Relaxed structures from a DFT study of SiMe3(NMe2) adsorbed on GaN(0001), with OH on three in four of the top Ga atoms and H2O on the rest

They can include metastable forms and reference structures, such as a clean host or a free molecule. Learned potentials proposed many of the starting structures, and made any amorphous part.

A slab (C5Ga48H39N49O12Si), relaxed in r2SCAN+rVV10 with the first 57 atoms held:
154
Lattice="11.0056 0 0 -5.5028 9.5311 0 0 0 33" pbc="T T F"
H 1.828 0.011 5
H -0.904 1.588 5.001
H 1.827 3.166 5.001
H 7.331 3.188 5
H 4.599 4.765 5.001
H 7.33 6.343 5
H 1.828 6.365 5.001
H -0.904 7.942 5.001
H 1.827 9.52 5.001
N 7.339 0.003 6.021
N 4.586 1.588 5.954
N 10.085 1.588 6.021
N 1.836 3.18 6.021
N 7.339 3.174 6.02
N -0.917 4.766 5.954
N 4.582 4.765 6.021
N -3.667 6.357 6.02
N 1.836 6.351 6.021
N -0.921 7.942 6.021
N 4.586 7.942 5.954
N -3.667 9.528 6.02
Ga 3.708 0.068 6.604
Ga 0.917 1.588 6.64
Ga 6.341 1.589 6.604
Ga 3.708 3.109 6.604
Ga -1.795 3.245 6.604
Ga 0.839 4.766 6.604
Ga 6.42 4.765 6.64
Ga -1.795 6.286 6.604
Ga 3.708 6.422 6.604
Ga 0.917 7.942 6.64
Ga 6.342 7.943 6.604
Ga 3.708 9.463 6.603
N 3.668 0 8.56
N 9.171 0 8.56
N 0.917 1.589 8.56
N 6.42 1.589 8.56
N -1.834 3.177 8.56
N 3.668 3.177 8.56
N 0.917 4.766 8.56
N 6.42 4.766 8.56
N -1.834 6.354 8.56
N 3.668 6.354 8.56
N -4.586 7.943 8.56
N 0.917 7.943 8.56
Ga 1.834 0 9.198
Ga 7.337 0 9.198
Ga -0.917 1.589 9.198
Ga 4.586 1.589 9.198
Ga 1.834 3.177 9.198
Ga 7.337 3.177 9.198
Ga -0.917 4.766 9.198
Ga 4.586 4.766 9.198
Ga -3.668 6.354 9.198
Ga 1.834 6.354 9.198
Ga -0.917 7.943 9.198
Ga 4.586 7.943 9.198
N -0.912 1.601 11.131
N 1.836 3.174 11.142
N 7.336 3.162 11.145
N -0.918 4.775 11.141
N 4.586 4.769 11.142
N 7.337 6.339 11.133
N 1.828 6.357 11.14
N -0.914 7.94 11.144
N 4.584 7.956 11.135
N -3.664 9.525 11.129
N 7.325 0 11.154
N 4.593 1.591 11.158
Ga 9.168 0.022 11.771
Ga 0.92 1.575 11.774
Ga 6.421 1.587 11.839
Ga -1.832 3.19 11.793
Ga 3.671 3.178 11.784
Ga 6.428 4.749 11.786
Ga 0.912 4.765 11.785
Ga -1.839 6.357 11.803
Ga 3.664 6.369 11.762
Ga -4.579 7.932 11.763
Ga 0.912 7.939 11.815
Ga -1.833 9.528 11.79
N 9.18 0.042 13.707
N 0.936 1.565 13.703
N -1.828 3.201 13.724
N 6.418 4.728 13.719
N 0.92 4.756 13.73
N -1.858 6.358 13.745
N 3.673 6.389 13.707
N 6.423 7.923 13.694
N -1.841 9.527 13.722
N 6.417 1.578 13.829
N 3.668 3.198 13.75
N 0.913 7.923 13.766
Ga 1.822 3.164 14.301
Ga 4.594 4.791 14.278
Ga 4.598 7.981 14.261
Ga -0.895 1.626 14.354
Ga 4.554 1.581 14.402
Ga 7.364 3.173 14.44
Ga -0.916 4.781 14.403
Ga 1.844 6.337 14.382
Ga 7.311 6.34 14.376
Ga -0.939 7.943 14.399
Ga -3.667 9.508 14.367
Ga 1.857 9.502 14.406
O 4.147 1.647 16.201
O -0.616 1.802 16.166
O 1.844 2.878 16.218
O 7.753 3.473 16.212
O -0.659 5.067 16.198
O 4.557 5.088 16.192
O 2.162 6.121 16.191
O 6.956 6.195 16.19
O -1.025 8.165 16.219
O 4.685 8.223 16.183
O -3.961 9.35 16.189
O 2.236 9.311 16.203
H 2.658 2.297 16.401
H 0.989 2.395 16.43
H 7.309 5.312 16.424
H 3.674 5.548 16.395
H 5.364 5.668 16.384
H 3.866 8.745 16.423
H 5.554 8.729 16.374
H 9.641 2.289 16.541
H 4.229 0.759 16.582
H 1.424 5.639 16.595
H -0.946 7.296 16.64
H -3.308 8.738 16.561
H 1.607 8.713 16.625
H -1.384 4.666 16.695
H 7.308 3.056 16.989
H 6.139 0.803 18.118
H 8.506 1.049 18.129
H -2.932 5.669 18.356
H 5.001 4.625 18.566
H 5.088 2.083 18.719
N 7.151 2.505 18.81
C 6.031 1.566 18.893
C 8.418 1.78 18.936
H 9.263 2.468 18.868
H -1.688 4.748 19.22
C -2.686 5.184 19.302
C 5.31 4.642 19.613
Si 7.024 3.941 19.823
H 5.986 1.053 19.867
H 8.496 1.242 19.893
H 5.28 5.679 19.955
H -2.626 5.972 20.059
H 4.568 4.083 20.188
C 7.313 3.492 21.619
H 8.337 3.154 21.794
H 6.638 2.699 21.95
H 7.141 4.357 22.265

A slab (C5Ga48H39N49O12Si), relaxed in r2SCAN+rVV10 with the first 57 atoms held:
154
Lattice="11.0056 0 0 -5.5028 9.5311 0 0 0 33" pbc="T T F"
H 1.828 0.011 5
H -0.904 1.588 5.001
H 1.827 3.166 5.001
H 7.331 3.188 5
H 4.599 4.765 5.001
H 7.33 6.343 5
H 1.828 6.365 5.001
H -0.904 7.942 5.001
H 1.827 9.52 5.001
N 7.339 0.003 6.021
N 4.586 1.588 5.954
N 10.085 1.588 6.021
N 1.836 3.18 6.021
N 7.339 3.174 6.02
N -0.917 4.766 5.954
N 4.582 4.765 6.021
N -3.667 6.357 6.02
N 1.836 6.351 6.021
N -0.921 7.942 6.021
N 4.586 7.942 5.954
N -3.667 9.528 6.02
Ga 3.708 0.068 6.604
Ga 0.917 1.588 6.64
Ga 6.341 1.589 6.604
Ga 3.708 3.109 6.604
Ga -1.795 3.245 6.604
Ga 0.839 4.766 6.604
Ga 6.42 4.765 6.64
Ga -1.795 6.286 6.604
Ga 3.708 6.422 6.604
Ga 0.917 7.942 6.64
Ga 6.342 7.943 6.604
Ga 3.708 9.463 6.603
N 3.668 0 8.56
N 9.171 0 8.56
N 0.917 1.589 8.56
N 6.42 1.589 8.56
N -1.834 3.177 8.56
N 3.668 3.177 8.56
N 0.917 4.766 8.56
N 6.42 4.766 8.56
N -1.834 6.354 8.56
N 3.668 6.354 8.56
N -4.586 7.943 8.56
N 0.917 7.943 8.56
Ga 1.834 0 9.198
Ga 7.337 0 9.198
Ga -0.917 1.589 9.198
Ga 4.586 1.589 9.198
Ga 1.834 3.177 9.198
Ga 7.337 3.177 9.198
Ga -0.917 4.766 9.198
Ga 4.586 4.766 9.198
Ga -3.668 6.354 9.198
Ga 1.834 6.354 9.198
Ga -0.917 7.943 9.198
Ga 4.586 7.943 9.198
N -0.913 1.603 11.134
N 1.836 3.171 11.143
N 7.336 3.162 11.144
N -0.919 4.771 11.145
N 4.584 4.77 11.137
N 7.341 6.343 11.131
N 1.826 6.356 11.14
N -0.914 7.941 11.146
N 4.584 7.956 11.138
N -3.667 9.527 11.131
N 4.589 1.588 11.152
N 1.827 9.526 11.15
Ga 9.171 0.025 11.777
Ga 0.916 1.576 11.783
Ga 6.418 1.579 11.821
Ga -1.834 3.188 11.801
Ga 3.673 3.177 11.781
Ga 0.913 4.763 11.786
Ga 6.426 4.756 11.773
Ga -1.836 6.356 11.806
Ga 3.662 6.368 11.761
Ga -4.577 7.933 11.765
Ga 0.913 7.938 11.815
Ga -1.837 9.527 11.794
N 9.185 0.046 13.718
N 0.925 1.569 13.715
N -1.84 3.198 13.742
N 3.678 3.195 13.746
N 6.415 4.743 13.697
N 0.921 4.751 13.732
N 3.671 6.386 13.706
N 6.427 7.921 13.696
N -1.847 9.528 13.731
N 6.413 1.56 13.79
N -1.851 6.355 13.752
N 0.914 7.921 13.766
Ga 1.833 3.163 14.296
Ga 4.598 4.792 14.278
Ga 4.6 7.976 14.254
Ga -0.907 1.63 14.395
Ga 4.565 1.576 14.392
Ga 7.336 3.169 14.394
Ga -0.921 4.777 14.407
Ga 1.844 6.335 14.386
Ga 7.317 6.335 14.379
Ga -0.937 7.944 14.402
Ga -3.676 9.51 14.377
Ga 1.858 9.501 14.4
O 4.256 1.671 16.212
O -0.5 1.88 16.169
O 1.904 2.866 16.211
O 7.436 3.331 16.207
O -0.749 5.047 16.215
O 4.598 5.074 16.196
O 2.172 6.12 16.191
O 6.959 6.234 16.195
O -1.012 8.142 16.224
O 4.691 8.204 16.176
O -3.949 9.337 16.204
O 2.258 9.306 16.195
H 2.733 2.315 16.398
H 1.053 2.352 16.411
H 3.73 5.538 16.416
H 5.417 5.646 16.38
H 3.864 8.714 16.42
H 5.562 8.705 16.369
H 7.383 5.418 16.515
H 4.332 0.787 16.605
H 1.424 5.657 16.597
H -0.992 7.272 16.649
H -3.302 8.705 16.554
H 1.606 8.749 16.639
H 6.678 2.936 16.654
H -0.895 4.214 16.679
H 9.85 1.9 16.897
H 6.945 1.275 17.895
H -2.537 4.597 18.196
H 10.661 0.117 18.478
H 0.704 2.204 18.654
H 3.42 9.462 18.772
C 6.727 1.63 18.905
N 9.648 1.901 18.916
H 5.83 2.253 18.863
H -0.212 3.667 19.042
C 9.821 0.462 19.091
C 8.144 4.401 19.219
C -0.121 2.6 19.254
H 7.129 4.794 19.323
H 6.486 0.758 19.518
Si 8.176 2.576 19.61
H -2.222 4.97 19.897
H 10.041 0.182 20.133
H 0.161 2.482 20.312
C 8.175 2.371 21.475
H 8.217 1.319 21.768
H 7.261 2.791 21.904
H 9.018 2.884 21.943

A slab (C5Ga48H39N49O12Si), relaxed in r2SCAN+rVV10 with the first 57 atoms held:
154
Lattice="11.0056 0 0 -5.5028 9.5311 0 0 0 33" pbc="T T F"
H 1.828 0.011 5
H -0.904 1.588 5.001
H 1.827 3.166 5.001
H 7.331 3.188 5
H 4.599 4.765 5.001
H 7.33 6.343 5
H 1.828 6.365 5.001
H -0.904 7.942 5.001
H 1.827 9.52 5.001
N 7.339 0.003 6.021
N 4.586 1.588 5.954
N 10.085 1.588 6.021
N 1.836 3.18 6.021
N 7.339 3.174 6.02
N -0.917 4.766 5.954
N 4.582 4.765 6.021
N -3.667 6.357 6.02
N 1.836 6.351 6.021
N -0.921 7.942 6.021
N 4.586 7.942 5.954
N -3.667 9.528 6.02
Ga 3.708 0.068 6.604
Ga 0.917 1.588 6.64
Ga 6.341 1.589 6.604
Ga 3.708 3.109 6.604
Ga -1.795 3.245 6.604
Ga 0.839 4.766 6.604
Ga 6.42 4.765 6.64
Ga -1.795 6.286 6.604
Ga 3.708 6.422 6.604
Ga 0.917 7.942 6.64
Ga 6.342 7.943 6.604
Ga 3.708 9.463 6.603
N 3.668 0 8.56
N 9.171 0 8.56
N 0.917 1.589 8.56
N 6.42 1.589 8.56
N -1.834 3.177 8.56
N 3.668 3.177 8.56
N 0.917 4.766 8.56
N 6.42 4.766 8.56
N -1.834 6.354 8.56
N 3.668 6.354 8.56
N -4.586 7.943 8.56
N 0.917 7.943 8.56
Ga 1.834 0 9.198
Ga 7.337 0 9.198
Ga -0.917 1.589 9.198
Ga 4.586 1.589 9.198
Ga 1.834 3.177 9.198
Ga 7.337 3.177 9.198
Ga -0.917 4.766 9.198
Ga 4.586 4.766 9.198
Ga -3.668 6.354 9.198
Ga 1.834 6.354 9.198
Ga -0.917 7.943 9.198
Ga 4.586 7.943 9.198
N -0.92 1.593 11.148
N 4.588 1.593 11.145
N 1.836 3.168 11.143
N 7.331 3.176 11.144
N -0.922 4.763 11.142
N 4.585 4.775 11.138
N -3.663 6.344 11.13
N 1.823 6.351 11.137
N -0.908 7.947 11.136
N 4.585 7.957 11.146
N -3.668 9.524 11.129
N 1.842 9.528 11.155
Ga 3.667 0 11.78
Ga 9.178 0.011 11.823
Ga 0.916 1.57 11.779
Ga 6.42 1.584 11.801
Ga 3.676 3.183 11.776
Ga 9.163 3.181 11.804
Ga 0.909 4.757 11.778
Ga 6.421 4.768 11.79
Ga -1.83 6.361 11.783
Ga 3.659 6.37 11.769
Ga -4.577 7.929 11.78
Ga 0.919 7.941 11.802
N 3.668 0.003 13.714
N 0.929 1.557 13.712
N 6.413 1.574 13.749
N 3.68 3.201 13.742
N 0.909 4.734 13.726
N 6.404 4.769 13.729
N -1.821 6.371 13.716
N 3.647 6.381 13.701
N -4.565 7.912 13.704
N 0.925 7.929 13.746
N 9.194 0.025 13.802
N 9.148 3.19 13.752
Ga 1.835 3.151 14.28
Ga 4.58 4.806 14.305
Ga -0.892 1.632 14.409
Ga 4.575 1.583 14.358
Ga 7.313 3.172 14.391
Ga -0.925 4.784 14.372
Ga -3.648 6.34 14.396
Ga 1.826 6.334 14.365
Ga 4.612 7.937 14.353
Ga -0.918 7.954 14.362
Ga -3.664 9.498 14.371
Ga 1.843 9.521 14.403
O 4.303 1.682 16.197
O -0.564 1.952 16.21
O 1.937 2.859 16.205
O 7.188 3.282 16.22
O -0.809 4.873 16.215
O 4.377 5.134 16.222
O 1.956 6.028 16.191
O -3.444 6.121 16.212
O 4.82 7.654 16.175
O -0.91 8.203 16.207
O -3.798 9.355 16.203
O 1.766 9.449 16.241
H 4.719 6.1 16.333
H 1.1 2.338 16.409
H 2.769 2.307 16.374
H -0.931 2.826 16.434
H 7.209 5.242 16.447
H 3.379 5.303 16.352
H 5.686 8.051 16.394
H 4.308 0.775 16.541
H 6.414 2.784 16.517
H -1.666 5.239 16.503
H 1.145 5.578 16.485
H -3.051 8.822 16.513
H 0.982 8.914 16.46
H -1.001 7.353 16.654
H 2.848 9.51 17.53
H 10.526 0.66 17.984
H 5.893 1.248 18.049
H 8.449 3.023 18.033
H 2.991 7.321 18.11
H 5.042 8.458 18.345
N 3.153 9.374 18.537
C 4.641 9.42 18.65
H 1.55 8.024 18.855
C 2.639 8.016 18.871
C 6.052 1.167 19.125
C 8.685 2.769 19.071
H -1.237 2.742 19.196
H 5.54 0.271 19.481
Si 7.857 1.185 19.533
H 5.567 2.03 19.589
H 10.422 0.087 19.686
H 8.294 3.573 19.702
H 2.996 7.726 19.859
C 8.139 0.722 21.319
H 9.194 0.662 21.59
H 2.159 9.308 21.584
H 7.69 1.497 21.945

The free adsorbate (C5H15NSi), relaxed in r2SCAN+rVV10:
22
C5H15NSi
Si 0.084 -0.625 0.133
C 0.003 -0.516 2.004
H -0.955 -0.107 2.335
H 0.12 -1.497 2.472
H 0.791 0.132 2.397
C -1.281 -1.751 -0.467
H -1.092 -2.772 -0.128
H -1.334 -1.766 -1.558
H -2.262 -1.463 -0.084
C 1.747 -1.321 -0.359
H 1.875 -1.316 -1.443
H 1.829 -2.356 -0.017
H 2.58 -0.771 0.083
C -1.411 1.563 -0.639
N -0.109 0.926 -0.622
C 0.96 1.903 -0.544
H -2.202 0.82 -0.743
H -1.487 2.249 -1.491
H -1.611 2.151 0.271
H 1.933 1.413 -0.578
H 0.916 2.512 0.373
H 0.907 2.592 -1.395
